Relaxed point defects in ZnAl2S4 (Fd-3m)

Each is one defect in a periodic cell, named by the atoms that it adds and removes. Nearby atoms may have rearranged, and its site needn't be the most stable one. Unless it was free, the lattice is the bulk crystal's, which may come from another functional.

One S vacancy (Al16S31Zn8, charge +1, atomic moments summing to 0.3 μB), relaxed in r2SCAN:
55
Lattice="0 0 10.0162 0 -10.0162 0 10.0162 0 0" pbc="T T T"
S 7.407 -9.928 0.087
S 5.096 -7.617 0.117
S 2.403 -4.922 0.124
S 0.091 -2.613 0.086
Zn 6.251 -3.771 1.233
Zn 1.334 -8.685 1.331
S 5.095 -9.897 2.397
S 7.51 -7.604 2.41
S 0.128 -4.926 2.399
S 2.414 -2.503 2.411
Al 5.215 -7.525 2.489
Al 2.498 -4.789 2.493
Al 9.998 -2.49 2.488
Al 7.528 -0.019 2.488
S 4.844 -5.172 2.559
S 7.589 -2.428 2.588
S 9.931 -0.088 2.587
Zn 8.81 -6.226 3.788
Zn 3.783 -1.196 3.788
S 4.844 -7.455 4.842
S 2.568 -5.176 4.838
S 9.917 -2.424 4.898
S 7.594 -0.101 4.896
Al 4.991 -5.027 4.987
Al 7.503 -2.513 5.002
Al 10.003 -0.014 4.992
S 2.402 -9.891 5.093
S 0.128 -7.615 5.089
S 7.394 -4.931 5.083
S 5.084 -2.622 5.079
Al 2.498 -7.522 5.226
Zn 6.251 -8.781 6.244
Zn 1.234 -3.777 6.237
S 0.091 -9.929 7.402
S 5.085 -4.935 7.392
S 7.413 -2.606 7.408
S 2.414 -7.603 7.512
Al 9.998 -7.526 7.525
Al 7.503 -5.012 7.501
Al 5.004 -2.516 7.498
Al 2.492 -0.022 7.527
S 7.589 -7.426 7.587
S 9.918 -5.117 7.591
S 2.589 -2.433 7.581
S 4.9 -0.101 7.59
Zn 3.784 -6.225 8.818
Zn 8.764 -1.252 8.764
S 9.931 -7.428 9.927
S 7.594 -5.118 9.913
S 4.9 -2.424 9.913
S 2.594 -0.09 9.925
Al 7.529 -7.527 9.996
Al 10.003 -5.023 10
Al 2.492 -2.488 9.992
Al 4.995 -0.016 9.998

One Al vacancy (Al15S32Zn8, charge -3), loosely relaxed in r2SCAN:
55
Lattice="0 0 10.0162 0 -10.0162 0 10.0162 0 0" pbc="T T T"
S 7.429 -9.92 0.092
S 5.114 -7.63 0.108
S 2.384 -4.901 0.106
S 0.093 -2.587 0.088
Zn 6.195 -3.822 1.194
Zn 1.264 -8.759 1.258
S 5.112 -9.905 2.382
S 7.458 -7.598 2.414
S 0.108 -4.906 2.383
S 2.419 -2.552 2.416
Al 7.503 -10.015 2.507
S 4.899 -5.108 2.503
Al 0.001 -2.511 2.508
S 7.598 -2.418 2.549
S 2.59 -7.422 2.591
Al 5.034 -7.435 2.578
Al 2.574 -4.979 2.569
S 9.922 -0.092 2.585
Zn 8.797 -6.192 3.822
Zn 3.821 -1.198 3.822
S 4.899 -7.508 4.904
S 2.516 -5.119 4.894
S 9.91 -2.386 4.903
S 7.632 -0.109 4.897
Al 2.574 -7.443 5.036
Al 7.443 -2.573 4.975
Al 0 0.001 5.006
S 2.384 -9.906 5.113
S 0.108 -7.629 5.108
S 7.501 -4.898 5.115
S 5.119 -2.507 5.106
Zn 6.195 -8.817 6.189
Zn 1.223 -3.823 6.19
S 0.093 -9.925 7.428
Al 7.442 -5.037 7.44
Al 4.983 -2.58 7.432
S 7.427 -2.593 7.42
S 2.418 -7.597 7.46
Al 0 -7.505 7.502
S 5.117 -4.908 7.506
Al 2.512 0 7.503
S 7.598 -7.462 7.593
S 9.909 -5.109 7.626
S 2.559 -2.417 7.596
S 4.903 -0.111 7.627
Zn 3.821 -6.193 8.817
Zn 8.751 -1.258 8.757
S 9.925 -7.43 9.923
S 7.631 -5.114 9.903
S 4.903 -2.384 9.901
S 2.587 -0.094 9.919
Al 7.505 -7.505 10.012
Al 0 -5.008 10.013
Al 2.512 -2.51 10.013
Al 5.008 0.001 10.013

One Al vacancy (Al15S32Zn8, charge -2, atomic moments summing to 0.7 μB), relaxed in r2SCAN:
55
Lattice="0 0 10.0162 0 -10.0162 0 10.0162 0 0" pbc="T T T"
Al 2.509 -2.506 -0.001
S 7.429 -9.921 0.092
S 5.111 -7.625 0.1
S 2.387 -4.906 0.094
S 0.093 -2.592 0.091
Zn 6.211 -3.804 1.209
Zn 1.262 -8.76 1.255
S 5.111 -9.912 2.387
S 7.452 -7.602 2.411
S 0.112 -4.91 2.406
S 2.417 -2.568 2.414
S 4.907 -5.117 2.5
Al 2.583 -4.984 2.536
Al 0 -2.51 2.507
Al 7.507 -0.002 2.504
Al 5.031 -7.456 2.557
S 2.593 -7.419 2.593
S 7.598 -2.417 2.564
S 9.923 -0.094 2.59
Zn 8.769 -6.209 3.804
Zn 3.805 -1.212 3.802
S 4.907 -7.512 4.895
S 2.554 -5.12 4.892
S 9.906 -2.409 4.908
S 7.63 -0.097 4.904
Al 2.583 -7.476 5.029
Al 7.434 -2.539 4.981
Al 0 0 5.006
S 2.385 -9.918 5.108
S 0.112 -7.607 5.103
S 7.464 -4.895 5.116
S 5.11 -2.503 5.114
Zn 6.21 -8.803 6.209
Zn 1.25 -3.807 6.207
S 0.093 -9.922 7.422
S 2.417 -7.599 7.445
S 7.424 -2.596 7.417
Al 2.509 -10.014 7.507
Al 0 -7.506 7.504
Al 7.434 -5.032 7.473
S 5.11 -4.898 7.508
Al 4.986 -2.559 7.453
S 7.599 -7.448 7.596
S 9.905 -5.105 7.605
S 2.565 -2.413 7.6
S 4.905 -0.103 7.624
Zn 3.806 -6.211 8.799
Zn 8.754 -1.257 8.757
S 9.924 -7.424 9.92
S 7.631 -5.11 9.915
S 4.905 -2.389 9.909
S 2.587 -0.094 9.92
Al 7.507 -7.509 10.011
Al 0.001 -5.008 10.014
Al 5.008 0.001 10.014

One interstitial S atom (Al16S33Zn8, charge -2), loosely relaxed in r2SCAN:
57
Lattice="0 0 10.0162 0 -10.0162 0 10.0162 0 0" pbc="T T T"
S 5.085 -7.732 0.048
Al 7.466 -7.582 0.007
Al 9.97 -5.065 0
Al 2.413 -2.553 0.023
S 7.42 -9.985 0.095
S 2.347 -4.985 0.064
S 0.034 -2.665 0.076
Zn 1.183 -8.826 1.252
Zn 6.236 -3.835 1.266
S 5.111 -9.997 2.397
S 7.426 -7.704 2.41
S 4.852 -5.601 2.369
S 0.053 -5.02 2.412
S 2.209 -2.661 2.392
Al 2.493 -5.118 2.454
Al 9.989 -2.562 2.522
Al 7.55 -0.063 2.511
Al 4.949 -7.772 2.555
S 2.497 -7.559 2.622
S 7.751 -2.427 2.627
S 9.927 -0.119 2.628
S 4.976 -3.042 2.977
Zn 8.693 -6.311 3.762
Zn 3.758 -1.323 3.823
Al 4.991 -4.657 4.579
S 4.899 -7.504 4.932
S 2.652 -5.116 4.861
S 7.623 -0.109 4.941
Al 2.543 -7.556 5.02
S 9.914 -2.451 4.98
Al 0 -0.038 5.023
S 2.395 -9.981 5.129
S 0.087 -7.625 5.116
S 7.323 -4.911 5.072
Al 7.482 -2.5 5.087
S 5.122 -2.44 5.552
Zn 6.19 -8.828 6.269
Zn 1.265 -3.819 6.258
S 0.084 -9.956 7.431
S 2.382 -7.646 7.423
Al 9.992 -7.55 7.506
Al 7.422 -5.07 7.518
S 5.073 -4.98 7.484
S 7.464 -2.673 7.512
Al 2.501 -0.053 7.534
S 7.583 -7.476 7.6
S 9.879 -5.161 7.585
Al 5.006 -2.605 7.725
S 2.534 -2.461 7.655
S 4.881 -0.1 7.676
Zn 3.775 -6.324 8.78
Zn 8.774 -1.299 8.77
S 9.884 -7.473 9.911
S 7.579 -5.172 9.94
S 2.547 -0.139 9.938
S 4.853 -2.429 9.952
Al 4.985 -0.044 10.012

One interstitial S atom (Al16S33Zn8, charge -1, atomic moments summing to 0.6 μB), loosely relaxed in r2SCAN:
57
Lattice="0 0 10.0162 0 -10.0162 0 10.0162 0 0" pbc="T T T"
S 5.08 -7.76 0.014
S 2.288 -4.984 0.006
Al 4.982 -0.069 0.021
S 7.409 -9.979 0.116
S 0.032 -2.647 0.074
Zn 1.189 -8.834 1.22
Zn 6.241 -3.811 1.343
S 4.708 -5.518 2.048
S 7.376 -7.663 2.403
Al 2.437 -5.137 2.421
S 0.037 -4.992 2.398
S 2.272 -2.675 2.369
S 5.095 -0.018 2.422
Al 4.929 -7.712 2.456
Al 9.993 -2.542 2.498
Al 7.546 -0.036 2.523
S 2.499 -7.564 2.604
S 7.698 -2.412 2.63
S 9.93 -0.121 2.607
S 4.988 -3.487 3.437
Zn 8.694 -6.294 3.762
Zn 3.732 -1.393 3.764
S 4.9 -7.456 4.881
S 2.581 -5.182 4.864
S 9.934 -2.444 4.95
S 7.683 -0.054 4.936
Al 2.463 -7.57 4.997
Al 4.984 -5.084 5.043
Al 0.024 -0.019 5.013
S 2.405 -9.977 5.114
S 0.066 -7.626 5.105
S 7.388 -4.908 5.136
Al 7.532 -2.466 5.092
S 5.259 -2.096 5.472
Zn 6.239 -8.818 6.272
Zn 1.267 -3.818 6.254
S 0.095 -9.953 7.427
S 2.385 -7.65 7.407
S 5.066 -4.925 7.414
Al 9.991 -7.552 7.506
Al 7.502 -5.041 7.522
S 7.464 -2.648 7.517
Al 2.502 -0.043 7.529
S 7.581 -7.453 7.603
S 9.896 -5.153 7.585
S 2.586 -2.452 7.618
Al 5.036 -2.499 7.666
S 4.888 -0.057 7.712
Zn 3.734 -6.325 8.77
Zn 8.77 -1.259 8.782
S 9.873 -7.473 9.909
S 7.564 -5.161 9.929
S 2.555 -0.161 9.933
Al 7.465 -7.576 10.012
Al 9.945 -5.057 9.991
Al 2.42 -2.569 10.008
S 4.871 -2.471 9.989

One interstitial Zn atom (Al16S32Zn9, charge +2), relaxed in r2SCAN:
57
Lattice="0 0 10.0162 0 -10.0162 0 10.0162 0 0" pbc="T T T"
Al 5.027 -9.982 0.005
S 7.421 -9.909 0.102
S 5.097 -7.598 0.092
S 2.387 -4.92 0.086
S 9.954 -2.6 0.103
Zn 6.632 -3.76 1.246
Zn 1.252 -8.764 1.253
Zn 3.998 -3.736 1.282
S 5.095 -9.931 2.405
S 7.423 -7.616 2.398
S 9.948 -4.899 2.403
S 2.381 -2.565 2.439
Al 7.523 -9.969 2.521
Al 5.025 -7.549 2.491
Al 9.935 -2.467 2.535
S 2.604 -7.41 2.595
Al 2.16 -5.149 2.643
S 5.15 -5.119 2.606
S 9.94 -0.082 2.602
S 7.603 -2.342 2.661
Zn 8.698 -6.327 3.823
Zn 3.767 -1.19 3.815
S 4.919 -7.402 4.897
S 2.607 -5.093 4.905
S 9.941 -2.404 4.922
S 7.611 -0.082 4.923
Al 10.014 -10.004 5.017
Al 2.523 -7.523 5.028
Al 5.029 -5 5.038
S 2.407 -9.908 5.113
S 0.113 -7.602 5.101
S 7.423 -4.902 5.113
S 5.096 -2.599 5.09
Al 7.524 -2.483 5.052
Zn 6.266 -8.762 6.26
Zn 1.251 -3.755 6.259
S 0.111 -9.921 7.419
S 2.419 -7.603 7.418
S 5.096 -4.911 7.422
S 7.422 -2.606 7.406
Al 2.522 -9.994 7.498
Al 0.005 -7.517 7.505
Al 7.527 -5.025 7.466
Al 5.023 -2.513 7.472
S 7.615 -7.425 7.596
S 9.947 -5.102 7.601
S 2.603 -2.411 7.609
S 4.918 -0.108 7.62
Zn 3.77 -6.289 8.73
Zn 8.697 -1.183 8.696
S 9.948 -7.42 9.92
S 7.615 -5.167 9.852
Al 2.172 -2.363 9.875
S 5.14 -2.403 9.907
S 2.606 -0.097 9.928
Al 7.527 -7.554 9.995
Al 9.944 -5.033 9.986

One interstitial Zn atom (Al16S32Zn9, charge +1, atomic moments summing to 0.5 μB), loosely relaxed in r2SCAN:
57
Lattice="0 0 10.0162 0 -10.0162 0 10.0162 0 0" pbc="T T T"
S 7.387 -9.96 0.083
S 5.088 -7.626 0.071
S 2.405 -4.923 0.081
S 0.066 -2.623 0.073
Zn 6.444 -3.907 1.107
Zn 1.235 -8.779 1.242
S 5.071 -9.957 2.4
S 7.399 -7.62 2.383
S 0.066 -4.931 2.38
S 2.401 -2.593 2.411
Zn 4.883 -2.561 2.429
Al 7.521 -10.004 2.483
Al 4.987 -7.538 2.479
Al 2.45 -5.055 2.48
Al 9.977 -2.525 2.48
S 2.581 -7.441 2.585
S 4.916 -5.111 2.56
S 7.575 -2.437 2.57
S 9.907 -0.115 2.582
Zn 8.748 -6.281 3.731
Zn 3.641 -1.079 3.933
S 4.888 -7.449 4.89
S 2.591 -5.1 4.878
S 9.908 -2.424 4.89
S 7.565 -0.122 4.883
Al 2.464 -7.48 5.006
Al 4.99 -5.066 5.01
Al 7.521 -2.522 5.017
Al 9.94 -0.004 5.003
S 0.057 -7.611 5.083
S 7.388 -4.922 5.061
S 5.072 -2.605 5.067
S 2.311 -9.866 5.155
Zn 6.24 -8.775 6.247
Zn 1.237 -3.765 6.243
S 0.057 -9.938 7.412
S 2.39 -7.606 7.416
Al 7.51 -5.042 7.441
S 5.088 -4.933 7.396
S 7.399 -2.622 7.401
Al 9.999 -7.53 7.491
Al 4.986 -2.526 7.482
Al 2.464 0.001 7.541
S 7.592 -7.451 7.57
S 9.921 -5.121 7.564
S 2.58 -2.421 7.581
S 4.887 -0.115 7.571
Zn 3.746 -6.278 8.743
Zn 8.747 -1.273 8.74
S 7.652 -5.194 9.828
S 9.921 -7.457 9.901
S 4.917 -2.446 9.912
S 2.59 -0.125 9.922
Al 4.989 -10.011 9.954
Al 7.51 -7.581 9.978
Al 0.023 -5.047 9.972
Al 2.45 -2.524 9.969

One interstitial Al atom (Al17S32Zn8, charge +3), loosely relaxed in r2SCAN:
57
Lattice="0 0 10.0162 0 -10.0162 0 10.0162 0 0" pbc="T T T"
Al 5.03 -9.96 0.009
S 7.419 -9.92 0.108
S 5.103 -7.595 0.098
S 2.452 -4.907 0.103
S 9.926 -2.611 0.119
Zn 6.699 -3.759 1.249
Zn 1.242 -8.764 1.251
Al 3.956 -3.747 1.262
S 5.101 -9.93 2.402
S 7.419 -7.606 2.392
S 9.922 -4.885 2.393
S 2.449 -2.589 2.412
Al 7.53 -9.959 2.528
Al 5.029 -7.567 2.49
Al 9.907 -2.457 2.547
S 2.607 -7.428 2.596
S 5.129 -5.066 2.559
S 9.953 -0.086 2.604
Al 2.083 -5.218 2.708
S 7.595 -2.329 2.675
Zn 8.691 -6.332 3.825
Zn 3.802 -1.172 3.834
S 4.923 -7.385 4.883
S 2.609 -5.095 4.919
S 9.954 -2.402 4.919
S 7.613 -0.077 4.928
Al 10.015 -9.998 5.023
Al 2.53 -7.533 5.036
S 2.414 -9.912 5.11
S 0.116 -7.597 5.098
Al 5.03 -4.996 5.06
S 7.419 -4.897 5.101
S 5.102 -2.603 5.091
Al 7.53 -2.476 5.063
Zn 6.261 -8.762 6.262
Zn 1.245 -3.756 6.258
S 0.116 -9.923 7.425
S 2.42 -7.605 7.416
S 5.101 -4.908 7.425
S 7.418 -2.612 7.416
Al 2.529 -9.986 7.489
Al 0.004 -7.519 7.502
Al 7.532 -5.031 7.455
Al 5.027 -2.515 7.455
S 7.615 -7.427 7.593
S 9.958 -5.099 7.607
S 2.606 -2.41 7.596
S 4.922 -0.123 7.637
Zn 3.802 -6.321 8.701
Zn 8.691 -1.181 8.691
S 7.604 -5.178 9.84
Al 2.09 -2.293 9.809
S 9.958 -7.412 9.922
S 2.609 -0.08 9.927
Al 7.533 -7.565 9.989
Al 9.912 -5.039 9.98
S 5.123 -2.447 9.956

One interstitial Al atom (Al17S32Zn8, charge +2, atomic moments summing to 0.4 μB), loosely relaxed in r2SCAN:
57
Lattice="0 0 10.0162 0 -10.0162 0 10.0162 0 0" pbc="T T T"
Al 5.013 -9.974 0.016
S 4.902 -2.512 0.007
S 7.409 -9.925 0.094
S 5.106 -7.574 0.096
S 10.006 -2.591 0.098
Zn 1.217 -8.788 1.217
Zn 6.593 -3.728 1.216
Al 3.654 -3.982 1.505
S 2.385 -2.329 2.323
S 5.125 -9.918 2.404
S 7.452 -7.61 2.392
S 9.923 -4.883 2.391
Al 7.534 -9.98 2.506
Al 5.068 -7.545 2.497
Al 9.991 -2.436 2.522
S 2.623 -7.552 2.622
S 5.24 -5.105 2.592
S 7.627 -2.342 2.633
S 9.927 -0.058 2.601
Al 2.004 -5.411 2.897
Zn 8.699 -6.313 3.826
Zn 3.816 -1.161 3.809
S 4.942 -7.411 4.9
S 9.944 -2.391 4.916
S 7.613 -0.084 4.911
Al 10.01 -9.996 5.016
S 2.619 -5.126 5.037
Al 5.059 -5.008 5.031
Al 7.526 -2.476 5.037
S 2.42 -9.919 5.113
S 0.121 -7.597 5.095
Al 2.554 -7.573 5.074
S 7.435 -4.89 5.115
S 5.109 -2.609 5.072
Zn 6.274 -8.778 6.267
Zn 1.227 -3.728 6.284
S 0.111 -9.908 7.404
S 2.425 -7.606 7.423
S 5.127 -4.902 7.399
S 7.422 -2.592 7.429
Al 2.533 -9.975 7.48
Al 10.01 -7.517 7.496
Al 7.537 -5.008 7.48
Al 5.021 -2.517 7.472
S 2.617 -2.348 7.543
S 7.604 -7.417 7.596
S 9.934 -5.102 7.586
S 4.942 -0.128 7.647
Zn 3.815 -6.286 8.687
Zn 8.744 -1.189 8.717
Al 2.255 -2.308 9.823
S 9.945 -7.409 9.907
S 7.645 -5.141 9.855
S 2.394 -4.811 9.854
S 2.614 -0.029 9.867
Al 7.527 -7.538 9.99
Al 10.001 -5.016 9.962

S in place of one Zn atom (Al16S33Zn7, charge +1, atomic moments summing to 0.7 μB), relaxed in r2SCAN:
56
Lattice="0 0 10.0162 0 -10.0162 0 10.0162 0 0" pbc="T T T"
Al 5.117 -10.006 0.005
Al 2.494 -2.589 0.014
S 7.452 -9.919 0.09
S 5.131 -7.604 0.09
S 2.406 -4.934 0.077
S 0.097 -2.6 0.098
Zn 6.254 -3.758 1.248
S 1.617 -8.947 1.435
S 5.103 -9.916 2.406
S 7.466 -7.617 2.397
S 0.104 -4.942 2.39
S 2.396 -2.569 2.403
Al 5.133 -7.494 2.511
Al 2.507 -4.923 2.472
Al 9.969 -2.572 2.527
Al 7.469 -0.027 2.511
S 2.742 -7.379 2.553
S 4.91 -5.094 2.594
S 7.566 -2.438 2.612
S 9.816 -0.228 2.647
Zn 8.763 -6.252 3.766
Zn 3.767 -1.255 3.755
S 4.916 -7.417 4.913
S 2.589 -5.114 4.879
S 9.908 -2.437 4.937
S 7.574 -0.103 4.928
S 2.394 -9.911 5.042
Al 2.515 -7.511 5.048
Al 5.003 -5.003 5.01
Al 7.491 -2.51 5.023
Al 9.976 -0.028 5.022
S 0.109 -7.622 5.064
S 7.403 -4.915 5.095
S 5.075 -2.593 5.114
Zn 6.253 -8.76 6.263
Zn 1.25 -3.761 6.258
Al 2.477 -9.97 7.387
S 0.09 -9.91 7.413
S 2.404 -7.59 7.417
S 5.075 -4.896 7.414
S 7.396 -2.582 7.426
Al 9.985 -7.485 7.476
Al 7.49 -4.992 7.502
Al 4.99 -2.487 7.523
S 7.58 -7.401 7.573
S 9.906 -5.078 7.574
S 2.566 -2.348 7.641
S 4.868 -0.067 7.629
Zn 3.777 -6.263 8.765
Zn 8.769 -1.257 8.762
S 9.868 -7.354 9.828
S 7.58 -5.075 9.905
S 4.887 -2.386 9.938
Al 7.527 -7.491 9.982
Al 9.988 -5.004 9.98
S 2.618 -0.009 9.968

S in place of one Zn atom (Al16S33Zn7, charge +3, atomic moments summing to 0.7 μB), loosely relaxed in r2SCAN:
56
Lattice="0 0 10.0162 0 -10.0162 0 10.0162 0 0" pbc="T T T"
Al 5.175 -10.007 0.014
Al 2.493 -2.658 0.005
S 2.579 -9.992 0.054
S 7.496 -9.913 0.096
S 5.115 -7.623 0.106
S 2.41 -4.976 0.103
S 0.114 -2.562 0.107
S 1.43 -8.805 1.255
Zn 6.246 -3.759 1.255
S 5.125 -9.913 2.398
S 2.557 -7.606 2.441
S 7.49 -7.609 2.4
S 0.111 -4.943 2.394
S 2.411 -2.535 2.4
Al 5.168 -7.528 2.493
Al 2.486 -4.85 2.494
Al 10.006 -2.581 2.518
Al 7.479 0 2.498
S 4.854 -5.15 2.573
S 7.606 -2.404 2.596
S 9.92 -0.158 2.675
Zn 8.767 -6.229 3.786
Zn 3.811 -1.249 3.757
S 4.857 -7.437 4.868
S 2.564 -5.153 4.86
S 9.92 -2.407 4.918
S 7.616 -0.089 4.906
S 2.415 -9.911 5.047
Al 4.991 -5.014 4.995
Al 7.499 -2.509 5.009
S 0.114 -7.619 5.073
S 7.393 -4.915 5.088
S 5.086 -2.604 5.101
Al 0.002 -0.011 5.097
Al 2.491 -7.519 5.169
Zn 6.24 -8.76 6.251
Zn 1.253 -3.758 6.256
Al 2.487 -10.007 7.364
Al 9.991 -7.488 7.437
S 5.079 -4.91 7.404
S 7.403 -2.588 7.415
S 0.11 -9.904 7.453
S 2.404 -7.614 7.486
Al 7.492 -4.995 7.491
Al 4.994 -2.501 7.511
S 7.587 -7.407 7.592
S 9.909 -5.084 7.596
S 2.573 -2.361 7.653
S 4.864 -0.074 7.652
Zn 8.764 -1.277 8.738
Zn 3.812 -6.258 8.766
S 9.859 -7.308 9.827
S 7.6 -5.091 9.912
S 4.869 -2.369 9.939
Al 7.467 -7.503 9.997
Al 10.007 -4.918 9.995

Zn in place of one S atom (Al16S31Zn9, charge +4), relaxed in r2SCAN:
56
Lattice="0 0 10.0162 0 -10.0162 0 10.0162 0 0" pbc="T T T"
Zn 2.412 -7.643 0.034
Al 7.531 -7.482 0.015
Al 9.977 -4.892 0.033
Al 2.538 -2.52 0.005
Al 5.101 -0.041 0.034
S 7.471 -9.878 0.121
S 0.124 -2.525 0.123
S 4.927 -7.59 0.216
S 2.419 -5.015 0.197
Zn 0.419 -9.639 0.604
Zn 6.257 -3.764 1.279
S 5.109 -9.846 2.423
S 7.58 -7.591 2.402
S 0.17 -4.907 2.421
S 2.419 -2.419 2.41
Al 5.338 -7.478 2.599
S 4.855 -5.15 2.597
Al 2.532 -4.658 2.598
Al 9.974 -2.499 2.58
S 7.579 -2.433 2.619
Al 7.506 -0.041 2.577
S 9.872 -0.126 2.672
Zn 8.835 -6.195 3.824
Zn 3.822 -1.177 3.825
S 4.872 -7.41 4.896
S 2.601 -5.149 4.889
Al 5.043 -4.969 4.991
Al 7.523 -2.492 5.03
S 9.94 -2.387 4.962
S 7.62 -0.073 4.961
Al 0.004 -10.007 5.096
S 2.427 -9.844 5.114
S 0.17 -7.59 5.121
S 7.444 -4.906 5.112
S 5.112 -2.575 5.11
Al 2.537 -7.479 5.292
Zn 6.263 -8.767 6.276
Zn 1.25 -3.756 6.263
S 5.185 -4.843 7.369
S 7.435 -2.588 7.433
S 0.141 -9.879 7.476
Al 9.981 -7.476 7.505
Al 7.571 -4.984 7.515
Al 5.037 -2.452 7.514
Al 2.543 -0.054 7.493
S 2.465 -7.553 7.574
S 2.613 -2.436 7.638
S 7.591 -7.407 7.656
S 9.961 -5.092 7.669
S 4.92 -0.056 7.667
Zn 3.944 -6.032 8.709
Zn 8.741 -1.254 8.704
S 2.579 -0.027 9.927
S 0.025 -7.452 9.953
S 7.615 -5.115 9.955
S 4.911 -2.405 9.951

Zn in place of one S atom (Al16S31Zn9, charge -2, atomic moments summing to 0.9 μB), relaxed in r2SCAN:
56
Lattice="0 0 10.0162 0 -10.0162 0 10.0162 0 0" pbc="T T T"
Al 4.959 -10.005 0.009
Al 0.018 -5.059 0.01
S 2.397 -4.912 0.048
S 7.388 -9.936 0.076
S 5.114 -7.605 0.058
S 0.081 -2.625 0.075
Zn 1.303 -8.801 1.212
Zn 6.273 -3.754 1.245
S 5.113 -9.956 2.408
S 7.414 -7.621 2.392
S 0.04 -4.899 2.413
S 2.403 -2.62 2.402
Al 9.981 -2.526 2.494
Al 7.494 -0.033 2.492
Zn 2.504 -7.452 2.555
Al 5.025 -7.457 2.552
Al 2.547 -5.015 2.64
S 5.001 -5.032 2.65
S 7.583 -2.421 2.595
S 9.869 -0.156 2.56
Zn 3.735 -1.252 3.748
Zn 8.741 -6.261 3.751
S 9.913 -2.41 4.919
S 7.608 -0.09 4.912
Al 0.016 -10.003 4.952
Al 2.543 -7.372 4.997
S 4.998 -7.361 4.98
S 2.657 -4.965 5.048
Al 5.053 -4.972 5.041
Al 7.52 -2.486 5.009
S 2.396 -9.964 5.098
S 0.042 -7.599 5.112
S 7.445 -4.887 5.125
S 5.128 -2.563 5.117
Zn 6.266 -8.765 6.259
Zn 1.233 -3.712 6.302
S 0.08 -9.939 7.386
S 2.403 -7.61 7.393
S 5.126 -4.897 7.449
S 7.422 -2.588 7.423
Al 9.982 -7.519 7.485
Al 7.52 -5.003 7.525
Al 5.012 -2.494 7.519
Al 2.5 -0.025 7.471
S 7.583 -7.417 7.589
S 9.912 -5.094 7.603
S 2.605 -2.411 7.6
S 4.92 -0.092 7.597
Zn 3.734 -6.266 8.762
Zn 8.764 -1.247 8.767
S 2.575 -0.169 9.842
S 9.868 -7.45 9.854
S 7.609 -5.101 9.92
S 4.922 -2.417 9.922
Al 7.496 -7.521 9.979
Al 2.501 -2.54 9.986

Zn in place of one S atom (Al16S31Zn9, charge -4), loosely relaxed in r2SCAN:
56
Lattice="0 0 10.0162 0 -10.0162 0 10.0162 0 0" pbc="T T T"
Al 4.937 -9.981 0.031
Al 0.013 -5.056 0.006
S 7.377 -9.93 0.081
S 0.075 -2.615 0.07
Zn 1.313 -8.747 1.268
Zn 6.31 -3.694 1.252
S 7.377 -7.62 2.393
S 9.995 -4.887 2.393
S 2.38 -2.646 2.37
S 5.116 -0.012 2.419
Al 9.982 -2.532 2.499
Al 7.471 -0.025 2.507
Zn 2.586 -7.447 2.567
Al 4.963 -7.404 2.603
Al 2.587 -5.07 2.57
S 7.61 -2.396 2.6
S 9.854 -0.145 2.568
S 5.068 -4.938 2.673
Zn 8.719 -6.277 3.734
Zn 3.733 -1.325 3.712
Al 2.578 -7.434 4.943
S 9.905 -2.424 4.927
S 7.607 -0.098 4.93
Al 0.013 -10.007 4.956
S 2.681 -4.973 5.037
Al 7.521 -2.492 5.016
S 9.994 -7.619 5.126
S 5.067 -7.34 5.074
Al 5.053 -4.964 5.051
S 7.445 -4.884 5.13
S 5.132 -2.557 5.138
S 2.371 -0.08 5.113
Zn 6.308 -8.761 6.318
Zn 1.275 -3.727 6.285
S 0.075 -9.942 7.397
S 2.379 -7.641 7.365
S 7.426 -2.572 7.44
Al 9.981 -7.514 7.482
Al 7.522 -4.996 7.523
S 5.133 -4.873 7.455
Al 5.013 -2.48 7.531
Al 2.496 -0.04 7.467
S 7.61 -7.413 7.618
S 9.906 -5.085 7.589
S 2.604 -2.401 7.611
S 4.923 -0.09 7.61
Zn 3.732 -6.297 8.685
Zn 8.757 -1.233 8.778
S 9.854 -7.445 9.867
S 7.608 -5.081 9.916
S 2.372 -4.899 9.934
S 4.923 -2.403 9.923
S 2.557 -0.161 9.851
S 5.116 -7.591 9.999
Al 7.471 -7.505 9.988
Al 2.495 -2.544 9.972

Zn in place of one S atom (Al16S31Zn9, charge +3, atomic moments summing to 0.5 μB), relaxed in r2SCAN:
56
Lattice="0 0 10.0162 0 -10.0162 0 10.0162 0 0" pbc="T T T"
S 7.409 -9.896 0.094
S 4.982 -7.606 0.14
S 2.411 -4.988 0.118
S 0.113 -2.603 0.1
Zn 2.789 -7.176 1.037
Zn 0.99 -9.046 1.057
Zn 6.252 -3.767 1.247
S 5.091 -9.859 2.402
S 7.577 -7.591 2.405
S 0.166 -4.929 2.402
S 2.42 -2.435 2.411
Al 9.981 -2.508 2.509
Al 7.499 -0.033 2.507
Al 5.336 -7.513 2.594
S 4.833 -5.172 2.571
Al 2.501 -4.667 2.614
S 7.58 -2.433 2.594
S 9.885 -0.121 2.621
Zn 8.836 -6.192 3.826
Zn 3.823 -1.181 3.824
S 4.86 -7.433 4.882
S 2.582 -5.159 4.89
S 9.924 -2.413 4.907
S 7.601 -0.092 4.904
Al 5.016 -5 4.995
Al 7.513 -2.504 5.014
Al 10.002 -0.013 5.043
S 2.407 -9.869 5.081
S 0.152 -7.613 5.082
S 7.411 -4.916 5.091
S 5.102 -2.606 5.089
Al 2.514 -7.507 5.286
Zn 6.261 -8.799 6.257
Zn 1.22 -3.758 6.258
S 0.1 -9.918 7.423
S 5.136 -4.888 7.37
S 7.425 -2.597 7.422
S 2.406 -7.612 7.54
Al 9.981 -7.517 7.481
Al 7.533 -5 7.501
Al 5.021 -2.485 7.501
Al 2.5 -0.045 7.482
S 7.574 -7.423 7.615
S 9.924 -5.116 7.612
S 2.598 -2.447 7.606
S 4.898 -0.09 7.613
Zn 3.831 -6.171 8.629
Zn 8.759 -1.255 8.758
S 9.948 -7.411 9.902
S 7.588 -5.127 9.932
S 4.898 -2.428 9.928
S 2.605 -0.096 9.894
Al 7.588 -7.514 10.015
Al 9.971 -4.968 10.004
Al 2.506 -2.452 10.009
Al 5.032 -0.043 10.007
